Relaxed structures: P63/mmc Tl(10-10) on Fm-3m LiF(100)

4 cells of Tl(10-10) on 10 of LiF(100), with [0001] along [011]; the film is strained by +1.4% and +0.2% in the plane and −1.0% along its normal. The learned potential PET-MAD placed the film on the substrate, for up to three pairs of terminations. DFT then relaxed up to 6 Å on each side of the interface, with the rest of the substrate held and the rest of the film rigid, and the same atoms of each slab alone.

The interface (F90Li90Tl32), relaxed in r2SCAN+rVV10:
212
Lattice="5.6093 0 0 0 14.0232 0 0 0 43.2" pbc="T T F"
F 1.407 1.402 7.408
F 4.212 1.402 7.408
F 1.407 4.207 7.408
F 4.212 4.207 7.408
F 1.407 7.011 7.408
F 4.212 7.011 7.408
F 1.407 9.816 7.408
F 4.212 9.816 7.408
F 1.407 12.62 7.408
F 4.212 12.62 7.408
Li 0.002 2.803 7.49
Li 2.806 2.803 7.49
Li 0.002 5.607 7.49
Li 2.806 5.607 7.49
Li 0.002 8.412 7.49
Li 2.806 8.412 7.49
Li 0.002 11.217 7.49
Li 2.806 11.217 7.49
Li 0.002 14.021 7.49
Li 2.806 14.021 7.49
F 0.003 -0.001 9.435
F 2.807 -0.001 9.435
Li 1.407 1.404 9.424
Li 4.211 1.404 9.424
F 0.003 2.804 9.435
F 2.807 2.804 9.435
Li 1.407 4.209 9.424
Li 4.211 4.209 9.424
F 0.003 5.609 9.435
F 2.807 5.609 9.435
Li 1.407 7.013 9.424
Li 4.211 7.013 9.424
F 0.003 8.413 9.435
F 2.807 8.413 9.435
Li 1.407 9.818 9.424
Li 4.211 9.818 9.424
F 0.003 11.218 9.435
F 2.807 11.218 9.435
Li 1.407 12.623 9.424
Li 4.211 12.623 9.424
Li 0 0 11.424
Li 2.805 0 11.424
F 1.402 1.402 11.424
F 4.207 1.402 11.424
Li 0 2.805 11.424
Li 2.805 2.805 11.424
F 1.402 4.207 11.424
F 4.207 4.207 11.424
Li 0 5.609 11.424
Li 2.805 5.609 11.424
F 1.402 7.012 11.424
F 4.207 7.012 11.424
Li 0 8.414 11.424
Li 2.805 8.414 11.424
F 1.402 9.816 11.424
F 4.207 9.816 11.424
Li 0 11.219 11.424
Li 2.805 11.219 11.424
F 1.402 12.621 11.424
F 4.207 12.621 11.424
F 0 0 13.407
F 2.805 0 13.407
Li 1.402 1.402 13.407
Li 4.207 1.402 13.407
F 0 2.805 13.407
F 2.805 2.805 13.407
Li 1.402 4.207 13.407
Li 4.207 4.207 13.407
F 0 5.609 13.407
F 2.805 5.609 13.407
Li 1.402 7.012 13.407
Li 4.207 7.012 13.407
F 0 8.414 13.407
F 2.805 8.414 13.407
Li 1.402 9.816 13.407
Li 4.207 9.816 13.407
F 0 11.219 13.407
F 2.805 11.219 13.407
Li 1.402 12.621 13.407
Li 4.207 12.621 13.407
Li 0 0 15.39
Li 2.805 0 15.39
F 1.402 1.402 15.39
F 4.207 1.402 15.39
Li 0 2.805 15.39
Li 2.805 2.805 15.39
F 1.402 4.207 15.39
F 4.207 4.207 15.39
Li 0 5.609 15.39
Li 2.805 5.609 15.39
F 1.402 7.012 15.39
F 4.207 7.012 15.39
Li 0 8.414 15.39
Li 2.805 8.414 15.39
F 1.402 9.816 15.39
F 4.207 9.816 15.39
Li 0 11.219 15.39
Li 2.805 11.219 15.39
F 1.402 12.621 15.39
F 4.207 12.621 15.39
F 0 0 17.373
F 2.805 0 17.373
Li 1.402 1.402 17.373
Li 4.207 1.402 17.373
F 0 2.805 17.373
F 2.805 2.805 17.373
Li 1.402 4.207 17.373
Li 4.207 4.207 17.373
F 0 5.609 17.373
F 2.805 5.609 17.373
Li 1.402 7.012 17.373
Li 4.207 7.012 17.373
F 0 8.414 17.373
F 2.805 8.414 17.373
Li 1.402 9.816 17.373
Li 4.207 9.816 17.373
F 0 11.219 17.373
F 2.805 11.219 17.373
Li 1.402 12.621 17.373
Li 4.207 12.621 17.373
Li 0.001 -0.001 19.36
Li 2.805 -0.001 19.36
F 1.403 1.402 19.364
F 4.208 1.402 19.362
Li 0 2.804 19.36
Li 2.805 2.804 19.36
F 1.403 4.207 19.365
F 4.208 4.207 19.363
Li 2.806 5.609 19.361
Li 5.608 5.609 19.361
F 1.403 7.011 19.366
F 4.208 7.011 19.363
Li 2.806 8.414 19.362
Li 5.608 8.414 19.361
F 1.403 9.816 19.365
F 4.208 9.816 19.363
Li 0 11.218 19.361
Li 2.805 11.218 19.36
F 1.403 12.62 19.364
F 4.208 12.621 19.362
F 0 -0.001 21.348
F 2.808 -0.001 21.347
F 0 2.803 21.348
F 2.808 2.803 21.348
F 0 11.219 21.349
F 2.808 11.219 21.349
Li 1.403 1.402 21.358
Li 4.209 1.401 21.353
Li 1.403 4.206 21.357
Li 4.208 4.205 21.357
F 0 5.609 21.351
F 2.808 5.608 21.35
Li 1.404 7.011 21.355
Li 4.209 7.011 21.359
F 0 8.414 21.351
F 2.808 8.414 21.35
Li 1.403 9.816 21.356
Li 4.208 9.816 21.357
Li 1.403 12.621 21.358
Li 4.209 12.62 21.354
Li 2.82 0 23.304
Li 5.601 -0.001 23.307
Li 2.819 2.794 23.308
Li 5.6 2.796 23.311
Li 2.819 5.603 23.312
Li 5.599 5.603 23.313
Li 2.82 8.418 23.312
Li 5.599 8.418 23.313
Li 2.819 11.227 23.309
Li 5.6 11.226 23.311
F 1.405 1.402 23.351
F 4.21 1.4 23.359
F 1.404 4.207 23.351
F 4.209 4.204 23.361
F 1.404 7.011 23.35
F 4.209 7.011 23.364
F 1.404 9.815 23.351
F 4.209 9.818 23.361
F 1.405 12.62 23.351
F 4.21 12.621 23.36
Tl 1.458 3.501 26.355
Tl 1.458 6.985 26.35
Tl 1.458 10.467 26.355
Tl 1.457 13.993 26.363
Tl 4.265 1.73 27.14
Tl 4.264 12.241 27.141
Tl 4.264 5.235 27.154
Tl 4.264 8.736 27.155
Tl 1.442 1.726 29.231
Tl 1.443 5.231 29.239
Tl 1.443 8.736 29.24
Tl 1.442 12.241 29.233
Tl 4.248 3.474 30.125
Tl 4.248 6.984 30.125
Tl 4.248 10.494 30.125
Tl 4.248 13.996 30.125
Tl 1.444 3.471 32.134
Tl 1.444 6.977 32.134
Tl 1.444 10.483 32.134
Tl 1.444 13.989 32.134
Tl 4.244 1.725 33.05
Tl 4.244 5.231 33.05
Tl 4.244 8.736 33.05
Tl 4.244 12.242 33.05
Tl 1.44 1.704 35.137
Tl 1.44 5.21 35.137
Tl 1.44 8.716 35.137
Tl 1.44 12.222 35.137
Tl 4.246 3.468 36.029
Tl 4.246 6.974 36.029
Tl 4.246 10.48 36.029
Tl 4.246 13.986 36.029

The strained slab of P63/mmc Tl(10-10) alone (Tl32), relaxed in r2SCAN+rVV10:
32
Lattice="5.6093 0 0 0 14.0232 0 0 0 23.04" pbc="T T F"
Tl 1.534 3.452 6.574
Tl 1.534 6.958 6.572
Tl 1.535 10.464 6.571
Tl 1.534 13.969 6.572
Tl 4.34 1.696 7.561
Tl 4.34 5.202 7.562
Tl 4.34 8.707 7.559
Tl 4.34 12.212 7.56
Tl 1.536 1.704 9.533
Tl 1.536 5.212 9.532
Tl 1.536 8.717 9.531
Tl 1.536 12.222 9.531
Tl 4.341 3.455 10.511
Tl 4.342 6.962 10.513
Tl 4.342 10.467 10.513
Tl 4.342 13.972 10.512
Tl 1.538 3.46 12.514
Tl 1.538 6.966 12.514
Tl 1.538 10.472 12.514
Tl 1.538 13.977 12.514
Tl 4.338 1.714 13.429
Tl 4.338 5.219 13.429
Tl 4.338 8.725 13.429
Tl 4.338 12.231 13.429
Tl 1.534 1.693 15.516
Tl 1.534 5.199 15.516
Tl 1.534 8.705 15.516
Tl 1.534 12.21 15.516
Tl 4.34 3.457 16.409
Tl 4.34 6.963 16.409
Tl 4.34 10.469 16.409
Tl 4.34 13.975 16.409
